Relaxed surfaces of Nb3CuB3 (Cmcm)

Miller indices refer to the conventional cell with roughly a = 3.2 Å, b = 8.8 Å, c = 11.2 Å. A slab's termination, or an adsorbate's site, needn't be the most stable one. Unless it was free, the lattice is the bulk crystal's, which may come from another functional.

A (001) slab (12 B, 4 Cu and 12 Nb atoms), relaxed in r2SCAN:
28
Lattice="3.3041 0 0 0 8.7095 0 0 0 25.8623" pbc="T T F"
Cu 0 8.671 7.496
Nb 1.652 1.925 8.575
Nb 0 6.134 8.649
B 1.652 7.859 8.585
B 0 3.539 8.734
Nb 0 0.014 10.146
B 1.652 6.897 10.142
B 0 2.52 10.206
Nb 1.652 4.356 10.16
B 0 3.546 11.745
Nb 0 6.187 11.742
B 1.652 7.916 11.693
Nb 1.652 1.816 11.757
Cu 1.652 4.367 12.934
Cu 0 8.698 12.928
B 1.652 0.809 14.118
Nb 0 2.539 14.106
Nb 1.652 6.877 14.121
B 0 5.148 14.169
B 1.652 1.835 15.656
Nb 1.652 4.341 15.716
B 0 6.168 15.72
Nb 0 8.709 15.702
B 1.652 0.816 17.128
Nb 1.652 6.93 17.214
Nb 0 2.429 17.287
B 0 5.205 17.277
Cu 1.652 4.393 18.367

A (001) slab (6 B, 2 Cu and 6 Nb atoms), relaxed in r2SCAN with the first 7 atoms held:
14
Lattice="3.3041 0 0 1.652 4.3548 0 0 0 24.6966" pbc="T T F"
B 3.304 2.543 10.161
Nb 1.652 4.35 10.161
B 3.304 3.552 11.709
Nb 1.652 1.824 11.765
Cu 0 0 12.931
Nb 3.304 2.531 14.097
B 1.652 0.803 14.153
Cu 1.652 4.287 7.487
Nb 1.652 1.812 8.611
B 3.304 3.522 8.606
B 1.652 1.843 15.659
Nb 1.652 4.354 15.743
B 1.652 0.875 17.161
Nb 3.304 2.486 17.231

A (010) slab (18 B, 6 Cu and 18 Nb atoms), relaxed in r2SCAN:
42
Lattice="3.3041 0 0 0 11.0823 0 0 0 27.8443" pbc="T T F"
Cu 0 5.685 7.463
Nb 0 8.47 7.562
B 1.652 6.831 8.137
B 1.652 9.838 8.343
Nb 1.652 4.332 9.185
Nb 1.652 1.136 9.256
B 1.652 8.288 9.264
B 0 2.739 9.928
Nb 0 6.698 9.907
Nb 0 9.936 9.944
B 0 1.205 10.907
B 0 4.298 10.871
Nb 1.652 2.747 11.72
Cu 1.652 5.51 11.719
Nb 1.652 8.295 11.779
Cu 1.652 11.072 11.768
B 0 6.742 12.545
B 0 9.835 12.575
Nb 0 1.143 13.587
Nb 0 4.359 13.556
B 0 8.289 13.576
B 1.652 2.748 14.269
Nb 1.652 6.685 14.257
Nb 1.652 9.901 14.289
B 1.652 1.201 15.299
B 1.652 4.294 15.269
Nb 0 2.753 16.065
Cu 0 5.531 16.076
Nb 0 8.288 16.124
Cu 0 11.051 16.125
B 1.652 6.747 16.937
B 1.652 9.839 16.974
Nb 1.652 1.157 17.937
Nb 1.652 4.395 17.9
B 1.652 8.28 17.917
B 0 2.747 18.58
Nb 0 6.677 18.588
Nb 0 9.873 18.659
B 0 4.297 19.501
B 0 1.29 19.707
Nb 1.652 2.929 20.282
Cu 1.652 0.144 20.381

A (130) slab (30 B, 10 Cu and 30 Nb atoms), relaxed in r2SCAN:
70
Lattice="6.5975 0 0 0 11.0823 0 0 0 24.4781" pbc="T T F"
B 3.524 1.125 7.538
B 3.524 4.416 7.538
Nb 5.787 1.175 7.674
Nb 5.787 4.366 7.674
B 5.786 8.312 7.776
Cu 1.666 0.037 7.864
Cu 1.666 5.504 7.864
Nb 1.605 8.312 7.941
Nb 1.669 2.771 7.981
B 4.1 2.771 7.954
Nb 4.104 6.713 8.131
Nb 4.104 9.91 8.131
B 6.485 6.782 8.239
B 6.485 9.842 8.239
B 0.932 1.233 9.591
B 0.932 4.308 9.591
Nb 3.313 1.198 9.819
Nb 3.313 4.343 9.819
B 3.313 8.312 9.759
Cu 5.765 5.547 10.044
Cu 5.765 11.076 10.044
Nb 5.743 2.771 10.062
Nb 5.735 8.312 10.101
Nb 1.597 6.706 10.289
Nb 1.597 9.917 10.289
B 1.571 2.771 10.359
B 3.987 6.758 10.503
B 3.987 9.865 10.503
B 5.033 1.217 11.778
B 5.033 4.324 11.778
B 0.837 8.312 11.94
Nb 0.82 1.154 11.974
Nb 0.82 4.387 11.974
Cu 3.267 0 12.239
Cu 3.267 5.541 12.239
Nb 3.264 8.312 12.201
Nb 3.269 2.771 12.277
B 5.696 2.771 12.538
Nb 5.714 6.695 12.505
Nb 5.714 9.929 12.505
B 1.501 6.758 12.7
B 1.501 9.865 12.7
B 2.547 1.217 13.975
B 2.547 4.324 13.975
B 4.962 8.312 14.119
Nb 4.936 1.165 14.189
Nb 4.936 4.376 14.189
Cu 0.769 0.006 14.434
Nb 0.799 2.771 14.377
Cu 0.769 5.535 14.434
Nb 0.791 8.312 14.416
B 3.221 2.771 14.719
Nb 3.22 6.739 14.659
Nb 3.22 9.884 14.659
B 5.601 6.774 14.887
B 5.601 9.849 14.887
B 0.049 1.24 16.239
B 0.049 4.301 16.239
Nb 2.43 1.172 16.347
Nb 2.43 4.369 16.347
Nb 4.928 2.771 16.537
B 2.433 8.312 16.524
Nb 4.864 8.312 16.497
Cu 4.868 5.578 16.615
Cu 4.868 11.045 16.615
B 0.747 2.771 16.702
Nb 0.747 6.716 16.804
Nb 0.747 9.907 16.804
B 3.009 6.667 16.94
B 3.009 9.957 16.94

A (021) slab (18 B, 6 Cu and 18 Nb atoms), relaxed in r2SCAN with the first 14 atoms held:
42
Lattice="3.3041 0 0 1.652 11.9072 0 0 0 26.0189" pbc="T T F"
Nb 3.304 10.923 11.443
B 3.304 0.749 11.62
Nb 3.304 3.345 11.697
B 1.652 5.101 11.779
B 1.652 6.912 12.151
Cu 3.304 8.343 12.452
B 1.652 9.774 12.752
B 1.652 11.584 13.125
Nb 1.652 1.433 13.207
B 1.652 4.029 13.284
Nb 3.304 5.762 13.461
Nb 3.304 10.353 14.381
Cu 3.304 3.185 14.478
Nb 1.652 7.925 14.576
Nb 1.652 9.488 7.485
Nb 1.652 1.794 7.693
B 3.304 11.064 7.71
B 3.304 3.459 7.871
B 3.304 5.231 8.326
Cu 1.652 6.703 8.332
B 3.304 8.191 8.638
B 3.304 9.981 9.128
Nb 1.652 11.759 9.148
B 3.304 2.342 9.269
Nb 1.652 4.147 9.391
Nb 1.652 8.747 10.299
Cu 1.652 1.584 10.436
Nb 3.304 6.35 10.501
Nb 3.304 0.605 15.479
B 1.652 2.356 15.699
Nb 1.652 4.929 15.765
B 3.304 6.712 15.864
B 3.304 8.537 16.187
Cu 1.652 9.944 16.462
B 3.304 11.364 16.766
B 1.652 1.236 17.137
Nb 3.304 2.978 17.273
B 3.304 5.658 17.353
Nb 1.652 7.432 17.49
Cu 1.652 4.831 18.42
Nb 1.652 11.846 18.362
Nb 3.304 9.649 18.527

A (113) slab (60 B, 20 Cu and 60 Nb atoms), relaxed in r2SCAN:
140
Lattice="4.6576 0 0 -2.2835 28.8935 0 0 0 26.629" pbc="T T F"
Cu 2.277 28.714 7.453
B 0.996 27.052 7.671
B 2.042 12.531 7.764
B 1.052 8.309 8.107
Nb 2.289 10.314 8.06
B -0.024 22.743 8.098
Nb 1.199 24.751 8.054
Nb -1.161 26.574 8.342
Nb -0.131 12.175 8.352
B 2.327 2.693 8.596
Nb 3.525 4.737 8.568
Cu 1.14 6.241 8.575
B 0.083 9.748 8.638
B 1.234 17.121 8.591
Nb 2.429 19.158 8.558
Cu 0.037 20.669 8.565
Nb 2.332 22.115 8.636
B -1.016 24.169 8.621
Nb 3.432 7.694 8.652
Nb 2.377 0.332 8.829
Nb 1.292 14.752 8.836
B 1.342 4.108 9.027
B 0.244 18.54 9.021
Nb 0.01 2.125 9.195
Nb -1.096 16.556 9.209
B -0.935 14.228 9.53
B -2.088 28.661 9.574
Cu 2.316 12.454 9.831
Cu 1.215 26.914 9.797
B 0.962 10.72 9.942
B -0.125 25.154 9.936
B -0.185 6.367 10.326
B -1.29 20.796 10.32
Nb 1.154 8.357 10.404
Nb 0.048 22.791 10.393
Nb 3.439 10.156 10.678
Nb 2.337 24.593 10.662
B 1.13 0.723 10.841
B 0.001 15.157 10.841
Nb 2.37 2.796 10.919
Cu 0.007 4.262 10.931
Nb 1.253 17.233 10.914
Cu -1.107 18.701 10.929
Nb 2.281 5.704 10.975
B 3.527 7.777 11.034
Nb 1.17 20.14 10.968
B 2.418 22.211 11.02
Nb 0.042 12.787 11.194
Nb -1.074 27.227 11.188
Nb 3.503 0.15 11.527
B 0.17 2.141 11.543
Nb 2.364 14.595 11.531
B -0.954 16.58 11.542
B 1.385 26.668 11.945
B 2.503 12.23 11.961
Cu 1.154 10.493 12.146
Cu 0.048 24.932 12.133
B -0.201 8.738 12.318
B -1.308 23.175 12.306
B 3.308 4.388 12.693
Nb -0.027 6.374 12.717
B 2.183 18.824 12.69
Nb -1.144 20.812 12.71
Nb 2.268 8.183 13.067
Nb 1.158 22.622 13.054
B 3.447 13.194 13.221
B 2.324 27.634 13.207
Nb 1.206 0.805 13.258
Cu 3.486 2.269 13.315
Nb 0.059 15.258 13.262
Cu 2.344 16.716 13.315
Nb 1.108 3.733 13.371
B 2.363 5.797 13.422
Nb -0.029 18.173 13.368
B 1.241 20.237 13.409
Nb 3.53 10.81 13.575
Nb 2.419 25.248 13.562
B 3.664 0.15 13.936
Nb 1.174 12.62 13.919
B 2.505 14.607 13.939
Nb 0.057 27.058 13.912
B 1.338 10.256 14.323
B 0.231 24.694 14.311
Cu -0.017 8.5 14.497
Cu -1.124 22.938 14.483
B 3.303 6.763 14.684
B 2.185 21.202 14.668
B 2.144 2.397 15.086
Nb 3.469 4.387 15.102
B 0.984 16.852 15.087
Nb 2.324 18.836 15.098
Nb 1.104 6.204 15.441
Nb -0.012 20.644 15.435
B 2.269 11.22 15.609
B 1.161 25.654 15.595
Cu 2.307 0.275 15.698
Nb -0.056 1.742 15.71
Nb 3.518 13.291 15.661
Cu 1.137 14.73 15.7
Nb -1.223 16.198 15.715
Nb 2.406 27.728 15.654
B 1.183 3.815 15.788
B 0.029 18.274 15.788
Nb 2.351 8.838 15.967
Nb 1.249 23.276 15.951
Nb -0.018 10.641 16.236
Nb -1.124 25.074 16.225
B 1.32 12.636 16.309
B 0.216 27.064 16.303
B 0.155 8.277 16.693
B -0.932 22.711 16.687
Cu 3.473 6.517 16.832
Cu 2.372 20.977 16.798
B 2.118 4.77 17.055
B 0.965 19.203 17.099
Nb 2.304 2.413 17.434
Nb 1.126 16.875 17.42
B 0.972 0.429 17.602
B -0.214 14.891 17.608
Nb -0.064 4.205 17.8
Nb -1.262 18.68 17.793
B -0.013 1.845 18.033
B 1.046 9.263 18.008
Nb 2.356 11.317 17.993
B -1.204 16.31 18.038
B -0.053 23.683 17.991
Nb 1.255 25.737 17.977
Cu -0.007 12.762 18.064
Nb 2.258 14.273 18.071
Cu -1.11 27.191 18.055
Nb 1.163 28.694 18.061
Nb 1.191 6.857 18.287
Nb 0.161 21.257 18.277
B 0.054 10.688 18.531
B -1.022 25.122 18.522
Nb 3.489 8.68 18.575
Nb 2.399 23.117 18.569
B 2.645 20.9 18.865
B 3.691 6.379 18.959
Cu 2.411 4.717 19.176
